Relaxed structures from a DFT study of pyridine adsorbed on bare bixbyite Y2O3(111)

They can include metastable forms and reference structures, such as a clean host or a free molecule. Learned potentials proposed many of the starting structures, and made any amorphous part.

A slab (C5H5NO72Y48), relaxed in r2SCAN+rVV10 with the first 40 atoms held:
131
Lattice="14.9658 0 0 -7.4829 12.9608 0 0 0 29" pbc="T T F"
O -0.028 6.558 5
O -1.793 9.699 5
O 1.81 9.658 5.001
O 3.585 6.307 5.317
O -3.818 6.697 5.316
O 0.222 12.912 5.317
O 9.199 3.11 5.449
O 7.665 6.412 5.45
O 10.955 0.029 5.457
O 5.573 3.434 5.451
O 2.027 3.454 5.459
O 9.457 9.473 5.458
Y 7.277 2.026 5.811
Y 9.565 5.29 5.811
Y 5.596 5.64 5.811
Y -0.003 8.639 5.75
Y -1.866 5.791 5.893
Y 3.393 8.45 5.894
Y -1.538 11.675 5.894
Y 11.103 2.109 6.04
Y 3.754 2.286 6.041
Y 1.62 5.535 6.039
Y 7.582 8.562 6.041
Y -3.504 8.785 6.039
Y 1.873 11.597 6.039
Y 0.318 2.337 6.259
Y -5.621 11.512 6.259
Y 5.294 12.068 6.259
O 1.976 0.774 6.368
O 13.301 1.325 6.368
O 7.161 10.857 6.368
O 5.379 0.816 6.641
O 11.563 4.25 6.64
O 5.496 7.889 6.642
O -0.355 4.382 6.806
O 3.86 10.463 6.805
O -3.515 11.072 6.805
O -1.696 7.598 7.076
O 1.743 7.694 7.076
O -0.058 10.624 7.076
O 7.553 2.28 7.979
O 5.684 5.27 7.976
O 9.207 5.401 7.979
O 10.992 1.898 8.211
O 3.625 2.48 8.213
O 7.821 8.573 8.215
O 0.29 2.111 8.44
O 2.004 5.126 8.359
O -4.044 8.652 8.364
O -5.803 11.649 8.442
O 2.033 12.139 8.356
O 5.508 12.155 8.436
Y 2.133 0.878 8.839
Y 5.575 1.338 8.808
Y 13.135 1.411 8.82
Y 11.009 4.161 8.806
Y 5.85 7.453 8.808
Y 7.17 10.665 8.834
Y -0.006 4.335 9.027
Y 7.479 4.318 9.015
Y -3.743 10.794 9.02
Y 3.739 10.8 9.011
Y 9.107 1.181 9.224
Y 3.945 4.477 9.216
Y 1.816 7.227 9.21
Y 9.387 7.299 9.227
Y -2.125 7.748 9.211
Y 0.304 10.931 9.197
O -0.296 6.521 9.62
O 1.973 9.458 9.575
O -1.685 9.941 9.605
O -2.017 3.503 9.669
O 5.443 9.459 9.682
O -3.441 12.944 9.684
O 7.138 0.064 9.821
O 11.335 6.149 9.825
O 3.972 6.732 9.812
O 5.753 3.234 10.056
O 9.28 3.363 10.058
O 7.406 6.352 10.059
O 13.21 0.932 10.947
O 1.692 1.046 10.971
O 7.533 10.965 10.963
O 0.339 4.246 11.241
O -3.977 10.527 11.236
O 3.626 11.13 11.226
O 9.459 0.744 11.396
O 3.396 4.375 11.383
O 9.579 7.818 11.398
O 1.677 7.347 11.582
O -1.977 7.855 11.7
O 0.314 10.742 11.671
Y 2.179 9.535 11.753
Y -1.868 10.079 11.783
Y -0.296 6.299 11.866
Y 7.373 0.074 11.993
Y -1.639 3.091 11.955
Y 11.214 6.348 11.997
Y 3.845 6.519 11.985
Y 5.596 9.99 12
Y -3.988 12.814 11.999
Y 11.563 0.181 12.136
Y 9.014 9.918 12.144
Y 1.854 2.859 12.159
Y 9.361 2.996 12.223
Y 5.386 3.348 12.218
Y 7.684 6.606 12.222
Y 7.476 12.951 12.271
O 7.289 2.225 12.594
O -2.046 5.155 12.586
O 9.385 5.201 12.596
O 5.755 5.524 12.603
O 3.988 8.603 12.612
O -1.983 12.123 12.586
O 11.373 2.323 12.717
O 7.252 8.68 12.729
O 3.805 1.942 12.751
O -0.006 2.062 13.041
O -5.701 11.898 13.041
O 5.664 11.933 13.036
N 0.862 5.891 14.227
H 2.351 7.334 14.183
H -0.488 4.353 14.442
C 2.116 6.312 14.476
C 0.538 4.654 14.62
C 3.092 5.509 15.044
C 1.455 3.768 15.187
H 4.09 5.9 15.203
H 1.134 2.762 15.425
C 2.761 4.194 15.379
H 3.505 3.521 15.786

A slab (C5H5NO72Y48), relaxed in r2SCAN+rVV10 with the first 40 atoms held:
131
Lattice="14.9658 0 0 -7.4829 12.9608 0 0 0 29" pbc="T T F"
O -0.028 6.558 5
O -1.793 9.699 5
O 1.81 9.658 5.001
O 3.585 6.307 5.317
O -3.818 6.697 5.316
O 0.222 12.912 5.317
O 9.199 3.11 5.449
O 7.665 6.412 5.45
O 10.955 0.029 5.457
O 5.573 3.434 5.451
O 2.027 3.454 5.459
O 9.457 9.473 5.458
Y 7.277 2.026 5.811
Y 9.565 5.29 5.811
Y 5.596 5.64 5.811
Y -0.003 8.639 5.75
Y -1.866 5.791 5.893
Y 3.393 8.45 5.894
Y -1.538 11.675 5.894
Y 11.103 2.109 6.04
Y 3.754 2.286 6.041
Y 1.62 5.535 6.039
Y 7.582 8.562 6.041
Y -3.504 8.785 6.039
Y 1.873 11.597 6.039
Y 0.318 2.337 6.259
Y -5.621 11.512 6.259
Y 5.294 12.068 6.259
O 1.976 0.774 6.368
O 13.301 1.325 6.368
O 7.161 10.857 6.368
O 5.379 0.816 6.641
O 11.563 4.25 6.64
O 5.496 7.889 6.642
O -0.355 4.382 6.806
O 3.86 10.463 6.805
O -3.515 11.072 6.805
O -1.696 7.598 7.076
O 1.743 7.694 7.076
O -0.058 10.624 7.076
O 7.547 2.285 7.977
O 5.674 5.276 7.979
O 9.207 5.406 7.976
O 10.996 1.9 8.213
O 3.628 2.485 8.217
O 7.817 8.574 8.214
O 0.287 2.111 8.441
O 2.008 5.13 8.361
O -4.053 8.652 8.355
O -5.807 11.651 8.437
O 2.034 12.135 8.356
O 5.507 12.158 8.438
Y 2.138 0.878 8.831
Y 5.589 1.328 8.823
Y 13.129 1.411 8.84
Y 11.012 4.161 8.804
Y 5.85 7.457 8.808
Y 7.17 10.669 8.829
Y -0.001 4.32 9.017
Y 7.477 4.319 9.008
Y -3.749 10.799 9.013
Y 3.736 10.806 9.014
Y 9.1 1.175 9.228
Y 3.949 4.475 9.228
Y 1.828 7.231 9.2
Y 9.382 7.298 9.225
Y -2.142 7.763 9.196
Y 0.3 10.941 9.211
O -0.293 6.53 9.598
O 1.985 9.444 9.593
O -1.697 9.947 9.582
O -2.012 3.512 9.681
O 5.444 9.464 9.679
O -3.446 12.942 9.677
O 7.152 0.063 9.845
O 11.334 6.152 9.822
O 3.966 6.743 9.827
O 9.278 3.377 10.042
O 5.757 3.238 10.06
O 7.404 6.356 10.057
O 13.205 0.944 10.972
O 1.689 1.045 10.96
O 7.532 10.978 10.957
O 0.351 4.258 11.232
O -3.984 10.53 11.224
O 3.63 11.141 11.232
O 9.487 0.774 11.374
O 3.4 4.392 11.401
O 9.58 7.823 11.396
O 0.299 10.707 11.63
O 1.663 7.32 11.679
O -1.984 7.864 11.667
Y -0.32 6.307 11.775
Y 2.189 9.543 11.772
Y -1.872 10.088 11.76
Y -1.623 3.108 11.992
Y 11.21 6.355 11.992
Y 3.86 6.532 11.996
Y 5.607 10.003 11.982
Y -3.978 12.815 11.992
Y 7.42 0.051 12.094
Y 1.864 2.849 12.142
Y 9.015 9.927 12.137
Y 11.549 0.192 12.163
Y 9.37 3.007 12.195
Y 5.406 3.345 12.226
Y 7.685 6.612 12.222
Y 0 0.004 12.273
O 7.313 2.237 12.61
O -2.027 5.189 12.586
O 9.389 5.21 12.593
O 5.762 5.529 12.596
O 4.009 8.616 12.609
O -1.98 12.12 12.572
O 3.815 1.943 12.721
O 11.382 2.352 12.734
O 7.253 8.689 12.724
O 0.023 2.08 13.044
O -5.697 11.902 13.035
O 5.682 11.934 13.056
H 1.083 10.392 14.182
N 1.269 12.433 14.284
C 1.758 11.196 14.469
H 9.053 1.477 14.609
C 9.505 0.494 14.709
H 3.381 9.918 15.049
C 3.018 10.936 14.98
C 10.784 0.338 15.233
C 3.828 12.016 15.331
H 11.363 1.212 15.5
H 4.843 11.859 15.664

A slab (C5H5NO72Y48), relaxed in r2SCAN+rVV10 with the first 40 atoms held:
131
Lattice="14.9658 0 0 -7.4829 12.9608 0 0 0 29" pbc="T T F"
O -0.028 6.558 5
O -1.793 9.699 5
O 1.81 9.658 5.001
O 3.585 6.307 5.317
O -3.818 6.697 5.316
O 0.222 12.912 5.317
O 9.199 3.11 5.449
O 7.665 6.412 5.45
O 10.955 0.029 5.457
O 5.573 3.434 5.451
O 2.027 3.454 5.459
O 9.457 9.473 5.458
Y 7.277 2.026 5.811
Y 9.565 5.29 5.811
Y 5.596 5.64 5.811
Y -0.003 8.639 5.75
Y -1.866 5.791 5.893
Y 3.393 8.45 5.894
Y -1.538 11.675 5.894
Y 11.103 2.109 6.04
Y 3.754 2.286 6.041
Y 1.62 5.535 6.039
Y 7.582 8.562 6.041
Y -3.504 8.785 6.039
Y 1.873 11.597 6.039
Y 0.318 2.337 6.259
Y -5.621 11.512 6.259
Y 5.294 12.068 6.259
O 1.976 0.774 6.368
O 13.301 1.325 6.368
O 7.161 10.857 6.368
O 5.379 0.816 6.641
O 11.563 4.25 6.64
O 5.496 7.889 6.642
O -0.355 4.382 6.806
O 3.86 10.463 6.805
O -3.515 11.072 6.805
O -1.696 7.598 7.076
O 1.743 7.694 7.076
O -0.058 10.624 7.076
O 7.557 2.279 7.976
O 5.686 5.275 7.975
O 9.211 5.407 7.979
O 10.993 1.898 8.212
O 3.625 2.48 8.214
O 7.82 8.574 8.216
O 0.287 2.109 8.439
O 2.006 5.129 8.354
O -4.047 8.654 8.362
O -5.803 11.654 8.444
O 2.034 12.134 8.358
O 5.504 12.155 8.438
Y 5.576 1.336 8.806
Y 13.133 1.411 8.824
Y 11.012 4.162 8.805
Y 5.85 7.456 8.809
Y 7.172 10.67 8.836
Y 2.13 0.884 8.865
Y 0.005 4.317 9.022
Y 7.483 4.319 9.009
Y -3.746 10.802 9.019
Y 3.74 10.798 9.016
Y 9.109 1.18 9.224
Y 3.948 4.474 9.214
Y 1.823 7.225 9.201
Y 9.384 7.301 9.229
Y -2.137 7.759 9.202
Y 0.307 10.928 9.199
O -0.297 6.523 9.605
O 1.973 9.445 9.592
O -1.685 9.946 9.6
O -2.013 3.51 9.667
O 5.445 9.463 9.681
O -3.439 12.945 9.684
O 7.141 0.061 9.821
O 11.337 6.152 9.826
O 3.964 6.742 9.812
O 5.765 3.235 10.043
O 9.283 3.365 10.055
O 7.405 6.353 10.062
O 13.214 0.941 10.95
O 1.697 1.053 10.993
O 7.533 10.975 10.964
O 0.346 4.252 11.233
O -3.977 10.528 11.232
O 3.621 11.13 11.231
O 9.463 0.745 11.392
O 3.416 4.379 11.367
O 9.581 7.82 11.401
O 1.664 7.318 11.642
O -1.978 7.86 11.688
O 0.318 10.737 11.676
Y -0.311 6.294 11.794
Y 2.183 9.527 11.77
Y -1.871 10.086 11.777
Y 7.377 0.073 11.993
Y -1.634 3.097 11.963
Y 11.209 6.35 11.995
Y 3.844 6.523 11.988
Y 5.604 10.002 11.998
Y -3.988 12.826 12.002
Y 11.568 0.185 12.136
Y 9.014 9.928 12.144
Y 1.877 2.9 12.23
Y 9.365 2.997 12.22
Y 5.405 3.346 12.202
Y 7.682 6.611 12.226
Y 0.004 0.015 12.285
O 7.301 2.223 12.588
O -2.033 5.176 12.603
O 9.387 5.205 12.596
O 5.755 5.527 12.616
O 4.002 8.605 12.601
O -1.978 12.121 12.585
O 3.841 1.944 12.724
O 11.374 2.329 12.716
O 7.255 8.685 12.73
O -0.017 2.09 13.049
O -5.698 11.9 13.046
O 5.667 11.941 13.037
N 1.875 4.55 14.278
H -0.152 4.219 14.359
H 3.891 5.019 14.377
C 0.631 4.937 14.585
C 2.884 5.375 14.595
C 0.348 6.18 15.146
C 2.698 6.631 15.155
H -0.681 6.441 15.362
C 1.397 7.046 15.422
H 3.551 7.267 15.356
H 1.209 8.022 15.854

A slab (C5H5NO72Y48), relaxed in r2SCAN+rVV10 with the first 40 atoms held:
131
Lattice="14.9658 0 0 -7.4829 12.9608 0 0 0 29" pbc="T T F"
O -0.028 6.558 5
O -1.793 9.699 5
O 1.81 9.658 5.001
O 3.585 6.307 5.317
O -3.818 6.697 5.316
O 0.222 12.912 5.317
O 9.199 3.11 5.449
O 7.665 6.412 5.45
O 10.955 0.029 5.457
O 5.573 3.434 5.451
O 2.027 3.454 5.459
O 9.457 9.473 5.458
Y 7.277 2.026 5.811
Y 9.565 5.29 5.811
Y 5.596 5.64 5.811
Y -0.003 8.639 5.75
Y -1.866 5.791 5.893
Y 3.393 8.45 5.894
Y -1.538 11.675 5.894
Y 11.103 2.109 6.04
Y 3.754 2.286 6.041
Y 1.62 5.535 6.039
Y 7.582 8.562 6.041
Y -3.504 8.785 6.039
Y 1.873 11.597 6.039
Y 0.318 2.337 6.259
Y -5.621 11.512 6.259
Y 5.294 12.068 6.259
O 1.976 0.774 6.368
O 13.301 1.325 6.368
O 7.161 10.857 6.368
O 5.379 0.816 6.641
O 11.563 4.25 6.64
O 5.496 7.889 6.642
O -0.355 4.382 6.806
O 3.86 10.463 6.805
O -3.515 11.072 6.805
O -1.696 7.598 7.076
O 1.743 7.694 7.076
O -0.058 10.624 7.076
O 7.554 2.277 7.979
O 5.676 5.271 7.976
O 9.208 5.395 7.977
O 10.995 1.901 8.216
O 3.626 2.484 8.214
O 7.817 8.574 8.214
O 0.29 2.107 8.437
O 2.012 5.126 8.355
O -4.049 8.656 8.357
O -5.805 11.651 8.439
O 2.031 12.135 8.36
O 5.505 12.155 8.441
Y 2.135 0.875 8.829
Y 5.578 1.339 8.808
Y 13.131 1.413 8.831
Y 11.016 4.178 8.822
Y 5.851 7.457 8.805
Y 7.173 10.665 8.839
Y 0 4.315 9.012
Y 7.481 4.317 9.009
Y -3.747 10.794 9.015
Y 3.737 10.8 9.017
Y 9.111 1.184 9.227
Y 3.949 4.477 9.225
Y 1.827 7.225 9.196
Y 9.393 7.293 9.229
Y -2.147 7.751 9.212
Y 0.301 10.929 9.2
O -0.287 6.517 9.58
O 1.969 9.443 9.598
O -1.693 9.959 9.594
O -2.008 3.507 9.677
O 5.443 9.463 9.682
O -3.44 12.945 9.678
O 7.139 0.064 9.825
O 11.329 6.163 9.846
O 3.965 6.74 9.822
O 7.398 6.348 10.044
O 5.754 3.235 10.057
O 9.278 3.367 10.059
O 13.213 0.942 10.96
O 1.689 1.037 10.957
O 7.539 10.968 10.971
O 0.351 4.247 11.224
O -3.983 10.536 11.233
O 3.616 11.137 11.232
O 9.459 0.75 11.399
O 3.397 4.386 11.396
O 9.548 7.831 11.375
O -1.941 7.866 11.623
O 1.66 7.312 11.668
O 0.309 10.742 11.682
Y -0.322 6.296 11.758
Y 2.178 9.531 11.775
Y -1.88 10.086 11.774
Y 7.376 0.079 11.994
Y -1.63 3.11 11.992
Y 3.853 6.531 11.992
Y 5.599 10.003 11.994
Y -3.986 12.818 11.981
Y 11.562 0.192 12.142
Y 1.857 2.845 12.138
Y 11.207 6.402 12.095
Y 9.361 3.011 12.225
Y 5.393 3.35 12.222
Y 7.673 6.614 12.197
Y 9.021 9.91 12.158
Y 14.958 0.001 12.274
O 7.293 2.228 12.595
O -2.027 5.188 12.575
O 9.368 5.218 12.609
O 5.755 5.528 12.592
O 3.999 8.612 12.586
O -1.986 12.129 12.605
O 3.81 1.939 12.725
O 11.371 2.335 12.721
O 7.239 8.685 12.739
O 0.02 2.078 13.036
O 5.666 11.943 13.044
O -5.695 11.917 13.055
H -1.944 8.575 14.185
N -3.866 7.863 14.278
C -2.962 8.836 14.469
H 9.153 7.279 14.596
C 9.849 8.106 14.692
C -3.274 10.089 14.973
H -2.511 10.854 15.053
C 9.435 9.33 15.203
C -4.6 10.359 15.304
H 8.395 9.479 15.461
H -4.904 11.344 15.627
